Relaxed structures: R-3m RbNdSe2(0001) on Fd-3m Si(111)

6 cells of RbNdSe2(0001) on 8 of Si(111), with [1-100] along [10-1]; the film is strained by +2.1% and +2.1% in the plane and −1.8% along its normal. The learned potential PET-MAD placed the film on the substrate, for up to three pairs of terminations. DFT then relaxed up to 6 Å on each side of the interface, with the rest of the substrate held and the rest of the film rigid, and the same atoms of each slab alone.

The interface (8 H, 18 Nd, 18 Rb, 36 Se and 128 Si atoms), relaxed in r2SCAN+rVV10:
208
Lattice="7.6806 0 0 0 13.3032 0 0 0 64" pbc="T T F"
H 0.012 0.006 6.723
H 3.852 0.006 6.723
H 1.932 3.332 6.723
H 5.772 3.332 6.723
H 0.012 6.657 6.723
H 3.852 6.657 6.723
H 1.932 9.983 6.723
H 5.772 9.983 6.723
Si 0.009 0.004 8.217
Si 3.849 0.004 8.217
Si 1.929 3.33 8.217
Si 5.769 3.33 8.217
Si 0.009 6.655 8.217
Si 3.849 6.655 8.217
Si 1.929 9.981 8.217
Si 5.769 9.981 8.217
Si 1.928 1.111 8.973
Si 5.768 1.111 8.973
Si 0.008 4.437 8.973
Si 3.848 4.437 8.973
Si 1.928 7.763 8.973
Si 5.768 7.763 8.973
Si 0.008 11.088 8.973
Si 3.848 11.088 8.973
Si 1.929 1.112 11.322
Si 5.77 1.112 11.322
Si 0.009 4.438 11.322
Si 3.85 4.438 11.322
Si 1.929 7.764 11.322
Si 5.77 7.764 11.322
Si 0.009 11.09 11.322
Si 3.85 11.09 11.322
Si 0.01 2.22 12.102
Si 3.85 2.22 12.102
Si 1.93 5.546 12.102
Si 5.77 5.546 12.102
Si 0.01 8.872 12.102
Si 3.85 8.872 12.102
Si 1.93 12.198 12.102
Si 5.77 12.198 12.102
Si 0 2.217 14.448
Si 3.84 2.217 14.448
Si 1.92 5.543 14.448
Si 5.76 5.543 14.448
Si 0 8.869 14.448
Si 3.84 8.869 14.448
Si 1.92 12.195 14.448
Si 5.76 12.195 14.448
Si 0 0 15.232
Si 3.84 0 15.232
Si 1.92 3.326 15.232
Si 5.76 3.326 15.232
Si 0 6.652 15.232
Si 3.84 6.652 15.232
Si 1.92 9.977 15.232
Si 5.76 9.977 15.232
Si 0 0 17.584
Si 3.84 0 17.584
Si 1.92 3.326 17.584
Si 5.76 3.326 17.584
Si 0 6.652 17.584
Si 3.84 6.652 17.584
Si 1.92 9.977 17.584
Si 5.76 9.977 17.584
Si 1.92 1.109 18.368
Si 5.76 1.109 18.368
Si 0 4.434 18.368
Si 3.84 4.434 18.368
Si 1.92 7.76 18.368
Si 5.76 7.76 18.368
Si 0 11.086 18.368
Si 3.84 11.086 18.368
Si 1.92 1.109 20.72
Si 5.76 1.109 20.72
Si 0 4.434 20.72
Si 3.84 4.434 20.72
Si 1.92 7.76 20.72
Si 5.76 7.76 20.72
Si 0 11.086 20.72
Si 3.84 11.086 20.72
Si 0 2.217 21.503
Si 3.84 2.217 21.503
Si 1.92 5.543 21.503
Si 5.76 5.543 21.503
Si 0 8.869 21.503
Si 3.84 8.869 21.503
Si 1.92 12.195 21.503
Si 5.76 12.195 21.503
Si 0 2.217 23.855
Si 3.84 2.217 23.855
Si 1.92 5.543 23.855
Si 5.76 5.543 23.855
Si 0 8.869 23.855
Si 3.84 8.869 23.855
Si 1.92 12.195 23.855
Si 5.76 12.195 23.855
Si 0 0 24.639
Si 3.84 0 24.639
Si 1.92 3.326 24.639
Si 5.76 3.326 24.639
Si 0 6.652 24.639
Si 3.84 6.652 24.639
Si 1.92 9.977 24.639
Si 5.76 9.977 24.639
Si 1.898 3.332 27.001
Si 5.752 3.33 26.99
Si 0.012 6.656 27.003
Si 3.836 6.661 26.994
Si 1.902 9.973 27.008
Si 5.761 9.981 26.996
Si 0.017 13.297 27.003
Si 3.831 13.301 26.985
Si 5.756 1.101 27.733
Si 1.939 1.125 27.801
Si 3.831 4.438 27.755
Si 7.649 4.447 27.802
Si 1.937 7.768 27.828
Si 5.76 7.761 27.772
Si 3.836 11.083 27.765
Si 7.659 11.093 27.822
Si 5.841 1.088 30.115
Si 3.723 4.446 30.141
Si 1.8 1 30.182
Si 0.102 4.34 30.18
Si 1.792 7.635 30.218
Si 5.878 7.789 30.174
Si 0.125 10.971 30.208
Si 3.708 11.089 30.164
Si 3.794 2.136 30.397
Si 5.786 5.481 30.41
Si 3.79 8.782 30.412
Si 5.788 12.088 30.408
Si 7.665 2.182 31.074
Si 1.897 5.489 31.191
Si 0.027 8.847 31.229
Si 1.899 12.187 31.189
Rb 0.737 6.742 34.328
Rb 0.71 11.073 34.338
Rb 0.915 2.272 34.378
Se 2.053 0.027 36.513
Se 5.945 2.264 36.52
Se 2.057 4.5 36.521
Se 5.926 6.702 36.545
Se 2.044 8.913 36.516
Se 5.92 11.127 36.55
Nd 3.384 2.262 38.009
Nd 3.371 6.702 38.02
Nd 3.366 11.128 38.019
Nd 7.176 0.048 38.062
Nd 7.177 4.479 38.063
Nd 7.171 8.913 38.08
Se 4.616 0.05 39.627
Se 0.817 2.262 39.631
Se 4.617 4.475 39.627
Se 0.808 6.695 39.644
Se 4.612 8.915 39.64
Se 0.807 11.134 39.643
Rb 2.073 0.045 41.938
Rb 5.913 2.263 41.938
Rb 2.073 4.48 41.938
Rb 5.913 6.697 41.938
Rb 2.073 8.914 41.938
Rb 5.913 11.131 41.938
Se 7.193 0.046 44.263
Se 3.353 2.263 44.263
Se 7.193 4.48 44.263
Se 3.353 6.698 44.263
Se 7.193 8.915 44.263
Se 3.353 11.132 44.263
Nd 4.634 0.046 45.828
Nd 0.794 2.263 45.828
Nd 4.634 4.48 45.828
Nd 0.794 6.697 45.828
Nd 4.634 8.915 45.828
Nd 0.794 11.132 45.828
Se 2.074 0.045 47.394
Se 5.915 2.262 47.394
Se 2.074 4.479 47.394
Se 5.915 6.696 47.394
Se 2.074 8.913 47.394
Se 5.915 11.13 47.394
Rb 7.193 0.045 49.718
Rb 3.353 2.263 49.718
Rb 7.193 4.48 49.718
Rb 3.353 6.697 49.718
Rb 7.193 8.914 49.718
Rb 3.353 11.131 49.718
Se 4.633 0.046 52.043
Se 0.792 2.263 52.043
Se 4.633 4.48 52.043
Se 0.792 6.698 52.043
Se 4.633 8.915 52.043
Se 0.792 11.132 52.043
Nd 2.097 0.045 53.639
Nd 2.097 4.479 53.639
Nd 2.097 8.914 53.639
Nd 5.887 2.261 53.678
Nd 5.887 6.695 53.678
Nd 5.887 11.13 53.678
Se 3.354 2.263 55.244
Se 3.354 6.697 55.244
Se 3.354 11.131 55.244
Se 7.202 0.045 55.283
Se 7.202 4.479 55.283
Se 7.202 8.913 55.283
Rb 0.818 2.257 57.285
Rb 0.818 6.692 57.285
Rb 0.818 11.126 57.285

The strained slab of R-3m RbNdSe2(0001) alone (18 Nd, 18 Rb and 36 Se atoms), relaxed in r2SCAN+rVV10:
72
Lattice="7.6806 0 0 0 13.3032 0 0 0 36" pbc="T T F"
Rb 0.752 2.263 6.647
Rb 0.753 6.697 6.646
Rb 0.75 11.133 6.647
Se 2.051 0.046 8.611
Se 2.051 4.48 8.611
Se 2.05 8.915 8.611
Se 5.916 2.263 8.655
Se 5.916 6.698 8.654
Se 5.915 11.132 8.655
Nd 7.159 0.046 10.232
Nd 3.375 2.263 10.172
Nd 7.159 4.481 10.231
Nd 3.375 6.698 10.172
Nd 7.159 8.915 10.231
Nd 3.375 11.132 10.172
Se 4.602 0.046 11.768
Se 0.81 2.263 11.772
Se 4.602 4.48 11.767
Se 0.81 6.697 11.772
Se 4.602 8.914 11.768
Se 0.81 11.132 11.772
Rb 2.067 0.044 14.1
Rb 5.907 2.261 14.1
Rb 2.067 4.478 14.1
Rb 5.907 6.695 14.1
Rb 2.067 8.912 14.1
Rb 5.907 11.13 14.1
Se 7.186 0.044 16.426
Se 3.346 2.261 16.426
Se 7.186 4.479 16.426
Se 3.346 6.696 16.426
Se 7.186 8.913 16.426
Se 3.346 11.13 16.426
Nd 4.628 0.044 17.991
Nd 0.787 2.261 17.991
Nd 4.628 4.479 17.991
Nd 0.787 6.696 17.991
Nd 4.628 8.913 17.991
Nd 0.787 11.13 17.991
Se 2.068 0.043 19.556
Se 5.908 2.26 19.556
Se 2.068 4.477 19.556
Se 5.908 6.694 19.556
Se 2.068 8.912 19.556
Se 5.908 11.129 19.556
Rb 7.187 0.044 21.881
Rb 3.347 2.261 21.881
Rb 7.187 4.478 21.881
Rb 3.347 6.695 21.881
Rb 7.187 8.912 21.881
Rb 3.347 11.13 21.881
Se 4.626 0.044 24.206
Se 0.786 2.261 24.206
Se 4.626 4.479 24.206
Se 0.786 6.696 24.206
Se 4.626 8.913 24.206
Se 0.786 11.13 24.206
Nd 2.09 0.043 25.802
Nd 5.88 2.259 25.84
Nd 2.09 4.478 25.802
Nd 5.88 6.694 25.84
Nd 2.09 8.912 25.802
Nd 5.88 11.128 25.84
Se 7.196 0.043 27.445
Se 3.347 2.261 27.406
Se 7.196 4.477 27.445
Se 3.347 6.695 27.406
Se 7.196 8.912 27.445
Se 3.347 11.13 27.406
Rb 0.811 2.256 29.447
Rb 0.811 6.69 29.447
Rb 0.811 11.124 29.447
